Relaxed structures from a DFT study of the etch step (*Ge)(*GeH)(*Si)Si(OH) + HF(g) → (*Ge)(*GeH)(*Si)SiF + H2O(g) (HF replacing OH) on Si0.5Ge0.5(100), with OH on each dimer's Si and H on its Ge, on alternate sides of the row

They can include metastable forms, forms that only their symmetry keeps from distorting, and reference structures, such as a clean host or a free molecule. Many lattices were held, and may come from another functional. Learned potentials proposed many of the starting structures, and made any amorphous part.

A slab (1 F, 28 Ge, 25 H, 4 O and 28 Si atoms), relaxed in r2SCAN+rVV10 with the first 32 atoms held:
86
Lattice="11.0667 0 0 0 11.0667 0 0 0 25" pbc="T T F"
H 3.598 0.842 6.015
H 9.121 0.841 6.005
H 4.704 1.916 6.021
H 10.257 1.954 6.036
H 0.807 3.582 6.037
H 6.372 3.599 6.016
H 1.93 4.685 6.029
H 7.483 4.721 6.046
H 9.133 6.326 6.044
H 3.584 6.371 6
H 4.724 7.489 6.036
H 10.237 7.505 6.044
H 0.831 9.102 6.049
H 6.342 9.119 6.042
H 1.928 10.234 6.016
H 7.467 10.225 6.018
Ge 2.767 0 6.959
Ge 8.3 0 6.959
Si 0 2.767 6.959
Ge 5.533 2.767 6.959
Ge 2.767 5.533 6.959
Si 8.3 5.533 6.959
Si 0 8.3 6.959
Si 5.533 8.3 6.959
Si 1.383 1.383 8.343
Ge 6.917 1.383 8.343
Si 4.15 4.15 8.343
Ge 9.683 4.15 8.343
Si 1.383 6.917 8.343
Si 6.917 6.917 8.343
Ge 4.15 9.683 8.343
Ge 9.683 9.683 8.343
Si 2.718 2.81 9.674
Si 0.048 5.517 9.707
Ge 5.543 5.527 9.726
Ge 2.758 8.275 9.745
Si 8.255 8.299 9.691
Si 5.545 11.05 9.72
Ge 0.002 0.045 9.764
Ge 8.334 2.741 9.793
Ge 4.111 1.392 10.993
Ge 9.659 6.899 11.004
Si 1.359 4.128 11.134
Si 6.942 4.163 11.08
Si 1.404 9.702 11.062
Si 9.72 1.401 11.233
Ge 4.171 6.913 11.223
Ge 6.904 9.665 11.172
Ge 5.529 2.779 12.382
Si 8.281 5.536 12.396
Ge 11.051 8.335 12.372
Si 2.771 11.053 12.371
Si 0.033 2.769 12.588
Ge 2.73 5.488 12.609
Si 5.542 8.298 12.649
Ge 8.339 11.064 12.629
Si 1.45 1.289 13.822
Si 4.086 9.758 13.845
Ge 6.832 1.431 13.934
Ge 9.635 4.224 13.904
Si 6.986 6.843 13.875
Ge 1.299 6.987 13.921
Si 9.768 9.622 13.918
Ge 4.211 4.084 13.971
Si 5.012 0.422 15.121
Ge 3.264 2.157 15.148
Si 6.066 5.066 15.137
Ge 8.804 7.795 15.134
Ge 2.255 8.887 15.128
Si 0.482 10.608 15.086
Ge 7.771 3.296 15.205
Si 10.545 6.064 15.151
H 2.825 2.489 16.599
H 8.161 2.863 16.63
F 5.604 5.537 16.613
H 8.394 8.203 16.567
H 2.652 8.53 16.582
O 5.387 10.929 16.637
O 11.06 11.04 16.612
O 10.957 5.639 16.718
H 0.756 5.933 17.018
H 0.607 0.507 17.127
H 5.944 0.427 17.181
O 8.282 5.388 17.55
H 9.226 5.585 17.637
H 7.817 6.175 17.851

A slab (1 F, 28 Ge, 25 H, 4 O and 28 Si atoms), relaxed in r2SCAN+rVV10 with the first 32 atoms held:
86
Lattice="11.0667 0 0 0 11.0667 0 0 0 25" pbc="T T F"
H 3.598 0.842 6.015
H 9.121 0.841 6.005
H 4.704 1.916 6.021
H 10.257 1.954 6.036
H 0.807 3.582 6.037
H 6.372 3.599 6.016
H 1.93 4.685 6.029
H 7.483 4.721 6.046
H 9.133 6.326 6.044
H 3.584 6.371 6
H 4.724 7.489 6.036
H 10.237 7.505 6.044
H 0.831 9.102 6.049
H 6.342 9.119 6.042
H 1.928 10.234 6.016
H 7.467 10.225 6.018
Ge 2.767 0 6.959
Ge 8.3 0 6.959
Si 0 2.767 6.959
Ge 5.533 2.767 6.959
Ge 2.767 5.533 6.959
Si 8.3 5.533 6.959
Si 0 8.3 6.959
Si 5.533 8.3 6.959
Si 1.383 1.383 8.343
Ge 6.917 1.383 8.343
Si 4.15 4.15 8.343
Ge 9.683 4.15 8.343
Si 1.383 6.917 8.343
Si 6.917 6.917 8.343
Ge 4.15 9.683 8.343
Ge 9.683 9.683 8.343
Si 2.723 2.807 9.672
Si 0.048 5.518 9.706
Ge 5.535 5.535 9.731
Ge 2.755 8.279 9.746
Si 8.254 8.302 9.689
Si 5.549 11.045 9.719
Ge 0.004 0.041 9.768
Ge 8.331 2.743 9.791
Ge 4.113 1.381 10.991
Ge 9.659 6.906 11.001
Si 1.367 4.131 11.125
Si 6.936 4.165 11.075
Si 1.405 9.699 11.074
Si 9.713 1.396 11.229
Ge 4.166 6.926 11.23
Ge 6.904 9.662 11.176
Ge 5.538 2.765 12.376
Si 8.273 5.545 12.383
Ge 11.053 8.327 12.387
Si 2.778 11.048 12.38
Si 0.038 2.765 12.559
Ge 2.725 5.498 12.609
Ge 8.337 11.056 12.639
Si 5.537 8.309 12.665
Si 1.443 1.292 13.806
Ge 6.82 1.411 13.949
Ge 4.21 4.081 13.945
Ge 9.651 4.228 13.851
Si 6.982 6.846 13.883
Ge 1.292 6.977 13.949
Si 9.766 9.614 13.934
Si 4.095 9.775 13.879
Ge 3.231 2.186 15.137
Ge 7.813 3.282 15.15
Si 6.093 5.021 15.102
Ge 2.252 8.891 15.135
Si 0.482 10.618 15.087
Si 4.979 0.467 15.167
Si 10.529 6.027 15.16
Ge 8.805 7.781 15.15
O 0.006 -0.001 16.612
H 2.767 2.532 16.572
H 8.206 2.978 16.61
H 8.388 8.146 16.593
H 2.642 8.542 16.595
O 5.327 0.019 16.718
O 10.865 5.474 16.686
O 5.77 5.26 16.753
H 5.133 5.946 16.982
H 0.584 0.606 17.085
H 5.517 0.768 17.299
H 5.557 3.789 17.429
H 10.984 6.135 17.375
F 5.45 2.868 17.668

A slab (1 F, 28 Ge, 25 H, 4 O and 28 Si atoms), relaxed in r2SCAN+rVV10 with the first 32 atoms held:
86
Lattice="11.0667 0 0 0 11.0667 0 0 0 25" pbc="T T F"
H 3.598 0.842 6.015
H 9.121 0.841 6.005
H 4.704 1.916 6.021
H 10.257 1.954 6.036
H 0.807 3.582 6.037
H 6.372 3.599 6.016
H 1.93 4.685 6.029
H 7.483 4.721 6.046
H 9.133 6.326 6.044
H 3.584 6.371 6
H 4.724 7.489 6.036
H 10.237 7.505 6.044
H 0.831 9.102 6.049
H 6.342 9.119 6.042
H 1.928 10.234 6.016
H 7.467 10.225 6.018
Ge 2.767 0 6.959
Ge 8.3 0 6.959
Si 0 2.767 6.959
Ge 5.533 2.767 6.959
Ge 2.767 5.533 6.959
Si 8.3 5.533 6.959
Si 0 8.3 6.959
Si 5.533 8.3 6.959
Si 1.383 1.383 8.343
Ge 6.917 1.383 8.343
Si 4.15 4.15 8.343
Ge 9.683 4.15 8.343
Si 1.383 6.917 8.343
Si 6.917 6.917 8.343
Ge 4.15 9.683 8.343
Ge 9.683 9.683 8.343
Si 2.721 2.81 9.675
Si 0.052 5.516 9.702
Ge 5.54 5.525 9.728
Ge 2.754 8.277 9.746
Si 8.254 8.304 9.689
Si 5.544 11.054 9.719
Ge 0 0.043 9.766
Ge 8.335 2.738 9.793
Ge 4.111 1.391 10.999
Ge 9.667 6.905 10.991
Si 1.362 4.13 11.131
Si 6.938 4.155 11.078
Si 1.4 9.701 11.068
Si 9.717 1.396 11.237
Ge 4.165 6.913 11.222
Ge 6.903 9.673 11.17
Ge 5.538 2.767 12.397
Si 8.287 5.54 12.366
Ge 11.05 8.329 12.382
Si 2.77 11.05 12.374
Si 0.039 2.764 12.578
Ge 2.721 5.494 12.615
Si 5.532 8.309 12.637
Ge 8.335 11.065 12.646
Si 1.451 1.29 13.824
Si 6.996 6.86 13.829
Si 4.082 9.758 13.849
Ge 9.64 4.229 13.867
Ge 1.287 6.98 13.944
Si 9.765 9.617 13.928
Ge 6.818 1.411 13.975
Ge 4.205 4.082 13.968
Si 6.08 5.092 15.079
Ge 8.795 7.785 15.136
Ge 2.25 8.886 15.133
Si 0.483 10.609 15.088
Si 4.987 0.412 15.168
Ge 3.262 2.16 15.159
Ge 7.777 3.314 15.171
Si 10.521 6.038 15.156
H 2.813 2.505 16.604
H 8.161 3.022 16.641
O 5.751 5.733 16.618
H 8.364 8.144 16.574
H 2.632 8.548 16.593
O 0.004 11.047 16.616
O 10.852 5.502 16.692
O 5.312 11.049 16.724
H 5.569 7.27 16.793
F 5.461 8.229 16.793
H 5.443 10.102 16.887
H 0.593 0.568 17.1
H 5.514 5.124 17.324
H 0.033 6.173 17.336

A slab (1 F, 28 Ge, 23 H, 3 O and 28 Si atoms), relaxed in r2SCAN+rVV10 with the first 32 atoms held:
83
Lattice="11.0667 0 0 0 11.0667 0 0 0 25" pbc="T T F"
H 3.598 0.842 6.015
H 9.121 0.841 6.005
H 4.704 1.916 6.021
H 10.257 1.954 6.036
H 0.807 3.582 6.037
H 6.372 3.599 6.016
H 1.93 4.685 6.029
H 7.483 4.721 6.046
H 9.133 6.326 6.044
H 3.584 6.371 6
H 4.724 7.489 6.036
H 10.237 7.505 6.044
H 0.831 9.102 6.049
H 6.342 9.119 6.042
H 1.928 10.234 6.016
H 7.467 10.225 6.018
Ge 2.767 0 6.959
Ge 8.3 0 6.959
Si 0 2.767 6.959
Ge 5.533 2.767 6.959
Ge 2.767 5.533 6.959
Si 8.3 5.533 6.959
Si 0 8.3 6.959
Si 5.533 8.3 6.959
Si 1.383 1.383 8.343
Ge 6.917 1.383 8.343
Si 4.15 4.15 8.343
Ge 9.683 4.15 8.343
Si 1.383 6.917 8.343
Si 6.917 6.917 8.343
Ge 4.15 9.683 8.343
Ge 9.683 9.683 8.343
Si 2.721 2.81 9.674
Si 0.05 5.517 9.705
Ge 5.539 5.528 9.727
Ge 2.755 8.277 9.745
Si 8.254 8.303 9.689
Si 5.546 11.051 9.72
Ge 0.001 0.043 9.765
Ge 8.333 2.74 9.793
Ge 4.112 1.389 10.996
Ge 9.662 6.903 10.997
Si 1.363 4.129 11.131
Si 6.937 4.16 11.077
Si 1.399 9.698 11.067
Si 9.718 1.396 11.234
Ge 4.167 6.916 11.223
Ge 6.903 9.668 11.171
Ge 5.531 2.775 12.39
Si 8.279 5.542 12.377
Ge 11.049 8.329 12.384
Si 2.769 11.05 12.37
Si 0.039 2.763 12.575
Ge 2.724 5.494 12.612
Si 5.538 8.304 12.645
Ge 8.341 11.057 12.641
Si 1.447 1.286 13.819
Si 4.081 9.758 13.846
Ge 9.64 4.225 13.865
Si 6.989 6.851 13.857
Ge 1.289 6.979 13.94
Si 9.763 9.608 13.935
Ge 6.828 1.42 13.952
Ge 4.202 4.084 13.97
Si 4.995 0.423 15.134
Ge 3.254 2.162 15.149
Si 6.07 5.071 15.105
Ge 2.254 8.883 15.134
Si 0.482 10.607 15.089
Ge 7.782 3.31 15.172
Si 10.535 6.026 15.16
Ge 8.8 7.775 15.151
H 2.813 2.494 16.599
H 8.172 2.987 16.633
F 5.708 5.51 16.618
H 8.362 8.146 16.584
H 2.658 8.537 16.588
O -0.001 11.055 16.613
O 10.89 5.468 16.679
O 5.343 10.926 16.653
H 0.593 0.565 17.104
H 5.852 0.435 17.232
H 0.308 6.063 17.259
